Relaxed crystal structures

Ca2IClF2 (P4mm), relaxed in vdW-DF3-opt2:
{"group": "P4mm", "cell": {"a": 3.901, "c": 7.975}, "sites": [["Ca", "1a", 0, 0, 0], ["Ca", "1b", 0.5, 0.5, 0.3263], ["I", "1a", 0, 0, 0.5409], ["Cl", "1b", 0.5, 0.5, 0.8702], ["F", "2c", 0.5, 0, 0.1717]]}

CaBrF (P4/nmm), relaxed in vdW-DF3-opt2:
{"group": "P4/nmm", "origin": 1, "cell": {"a": 3.854, "c": 7.969}, "sites": [["F", "2a", 0, 0, 0], ["Ca", "2c", 0, 0.5, 0.1656], ["Br", "2c", 0, 0.5, 0.6639]]}

RbCaF3 (Pnma), relaxed in vdW-DF3-opt2:
{"group": "Pnma", "cell": {"a": 6.251, "b": 8.864, "c": 6.29}, "sites": [["Rb", "4c", 0.0122, 0.25, 0.9985], ["Ca", "4b", 0, 0, 0.5], ["F", "4c", 0.4949, 0.25, 0.0456], ["F", "8d", 0.2732, 0.0232, 0.7271]]}

SrCa3Br4F4 (P4mm), relaxed in vdW-DF3-opt2:
{"group": "P4mm", "cell": {"a": 5.595, "c": 7.672}, "sites": [["Sr", "1a", 0, 0, 0.1895], ["Ca", "1b", 0.5, 0.5, 0.167], ["Ca", "2c", 0.5, 0, 0.8324], ["F", "4d", 0.2551, 0.2551, -0.001], ["Br", "2c", 0.5, 0, 0.3504], ["Br", "1a", 0, 0, 0.6639], ["Br", "1b", 0.5, 0.5, 0.6588]]}

Ca4ICl3F4 (P4mm), relaxed in vdW-DF3-opt2:
{"group": "P4mm", "cell": {"a": 5.386, "c": 8.079}, "sites": [["Ca", "2c", 0.5, 0, 0.1643], ["Ca", "1a", 0, 0, 0.8304], ["Ca", "1b", 0.5, 0.5, 0.8373], ["F", "4d", 0.2481, 0.2481, 0.0026], ["I", "1a", 0, 0, 0.3774], ["Cl", "1b", 0.5, 0.5, 0.3146], ["Cl", "2c", 0.5, 0, 0.6936]]}

Ca2Br3F (Pnma), relaxed in vdW-DF3-opt2:
{"group": "Pnma", "cell": {"a": 14.259, "b": 3.993, "c": 10.934}, "sites": [["Ca", "4c", 0.0486, 0.25, 0.8636], ["Ca", "4c", 0.1863, 0.25, 0.17], ["F", "4c", 0.0334, 0.25, 0.0808], ["Br", "4c", 0.8004, 0.25, 0.0211], ["Br", "4c", 0.8929, 0.25, 0.6829], ["Br", "4c", 0.8848, 0.25, 0.321]]}

Ca2IBrF2 (P4mm), relaxed in vdW-DF3-opt2:
{"group": "P4mm", "cell": {"a": 3.918, "c": 8.477}, "sites": [["Ca", "1a", 0, 0, 0], ["Ca", "1b", 0.5, 0.5, 0.3044], ["I", "1a", 0, 0, 0.5023], ["Br", "1b", 0.5, 0.5, 0.844], ["F", "2c", 0.5, 0, 0.1549]]}

TlCaF3 (Pnma), relaxed in r2SCAN:
{"group": "Pnma", "cell": {"a": 6.247, "b": 8.814, "c": 6.298}, "sites": [["Tl", "4c", 0.0066, 0.25, 0.99], ["Ca", "4b", 0, 0, 0.5], ["F", "4c", 0.4953, 0.25, 0.0626], ["F", "8d", 0.2582, 0.0375, 0.7419]]}

CaPbClF3 (P4/nmm), relaxed in vdW-DF3-opt2:
{"group": "P4/nmm", "origin": 1, "cell": {"a": 3.952, "c": 12.935}, "sites": [["F", "2a", 0, 0, 0], ["Ca", "2c", 0, 0.5, 0.1035], ["F", "4f", 0, 0, 0.2062], ["Pb", "2c", 0, 0.5, 0.6727], ["Cl", "2c", 0, 0.5, 0.4161]]}

BaCa5I6F6 (Pmm2), relaxed in vdW-DF3-opt2:
{"group": "Pmm2", "cell": {"a": 12.248, "b": 4.059, "c": 8.914}, "sites": [["Ba", "1a", 0, 0, 0.192], ["Ca", "2e", 0.3384, 0, 0.1476], ["Ca", "2f", 0.1683, 0.5, 0.8745], ["Ca", "1d", 0.5, 0.5, 0.8703], ["F", "1b", 0, 0.5, 1.0047], ["F", "2f", 0.3358, 0.5, 0.0117], ["F", "2e", 0.1762, 0, 0.0111], ["F", "1c", 0.5, 0, 0.0093], ["I", "2f", 0.1888, 0.5, 0.3531], ["I", "1d", 0.5, 0.5, 0.3318], ["I", "1a", 0, 0, 0.6878], ["I", "2e", 0.3353, 0, 0.6922]]}

KCaF3 (Pnma), relaxed in vdW-DF3-opt2:
{"group": "Pnma", "cell": {"a": 6.226, "b": 8.683, "c": 6.103}, "sites": [["K", "4c", 0.0431, 0.25, 0.9889], ["Ca", "4b", 0, 0, 0.5], ["F", "4c", 0.4715, 0.25, 0.0855], ["F", "8d", 0.291, 0.0452, 0.7072]]}

KTl3Ca4F12 (Pm), relaxed in r2SCAN:
{"group": "Pm", "cell": {"a": 6.242, "b": 8.795, "c": 6.248, "beta": 89.86}, "sites": [["K", "1a", 0.03, 0, 0.992], ["Tl", "1a", 0.5134, 0, 0.5054], ["Tl", "1b", 0.9885, 0.5, 0.0083], ["Tl", "1b", 0.48, 0.5, 0.4874], ["Ca", "2c", -0.0027, 0.2479, 0.5008], ["Ca", "2c", 0.5005, 0.2488, -0.0018], ["F", "1a", 0.4723, 0, 0.0645], ["F", "1a", 0.9916, 0, 0.4202], ["F", "1b", 0.5053, 0.5, 0.9372], ["F", "1b", 0.0049, 0.5, 0.5594], ["F", "2c", 0.2673, 0.2112, 0.7308], ["F", "2c", 0.7776, 0.2056, 0.7789], ["F", "2c", 0.7228, 0.284, 0.2752], ["F", "2c", 0.2239, 0.2838, 0.225]]}

BaCa7Br8F8 (P4mm), relaxed in vdW-DF3-opt2:
{"group": "P4mm", "cell": {"a": 7.893, "c": 7.823}, "sites": [["Ba", "1a", 0, 0, 0.201], ["Ca", "2c", 0.5, 0, 0.1523], ["Ca", "1b", 0.5, 0.5, 0.1463], ["Ca", "4d", 0.2508, 0.2508, 0.8227], ["F", "4e", 0.2595, 0, -0.0156], ["F", "4f", 0.2493, 0.5, -0.012], ["Br", "4d", 0.2662, 0.2662, 0.3334], ["Br", "1a", 0, 0, 0.6508], ["Br", "2c", 0.5, 0, 0.6488], ["Br", "1b", 0.5, 0.5, 0.6628]]}

CaZnF4 (I41/a), relaxed in vdW-DF3-opt2:
{"group": "I4_1/a", "origin": 2, "cell": {"a": 5.276, "c": 11.032}, "sites": [["Zn", "4a", 0, 0.25, 0.125], ["Ca", "4b", 0, 0.25, 0.625], ["F", "16f", 0.1783, 0.9875, 0.2136]]}

BaCa7Br8F8 (Cmm2), relaxed in vdW-DF3-opt2:
{"group": "Cmm2", "cell": {"a": 7.89, "b": 15.773, "c": 7.852}, "sites": [["Ba", "2a", 0, 0, 0.2], ["Ca", "2b", 0, 0.5, 0.1498], ["Ca", "4e", 0, 0.25, 0.1469], ["Ca", "8f", 0.251, 0.1254, 0.8216], ["F", "4d", 0.2603, 0, 0.983], ["F", "4c", 0.25, 0.25, 0.9862], ["F", "4e", 0, 0.1284, 0.9833], ["F", "4e", 0, 0.3743, 0.986], ["Br", "8f", 0.2665, 0.1331, 0.3311], ["Br", "2a", 0, 0, 0.6491], ["Br", "2b", 0, 0.5, 0.6482], ["Br", "4e", 0, 0.2484, 0.655]]}

BaCa7Br8F8 (Pmm2), relaxed in vdW-DF3-opt2:
{"group": "Pmm2", "cell": {"a": 15.761, "b": 3.921, "c": 7.908}, "sites": [["Ba", "1a", 0, 0, 0.2], ["Ca", "2e", 0.2573, 0, 0.1467], ["Ca", "1c", 0.5, 0, 0.1498], ["Ca", "2f", 0.1279, 0.5, 0.8271], ["Ca", "2f", 0.3773, 0.5, 0.8172], ["F", "1b", 0, 0.5, 0.9792], ["F", "2f", 0.2543, 0.5, 0.9861], ["F", "1d", 0.5, 0.5, 0.9831], ["F", "2e", 0.1322, 0, 0.9866], ["F", "2e", 0.3783, 0, 0.9833], ["Br", "2f", 0.1456, 0.5, 0.3376], ["Br", "2f", 0.3789, 0.5, 0.3207], ["Br", "1a", 0, 0, 0.648], ["Br", "2e", 0.2535, 0, 0.6565], ["Br", "1c", 0.5, 0, 0.6475]]}
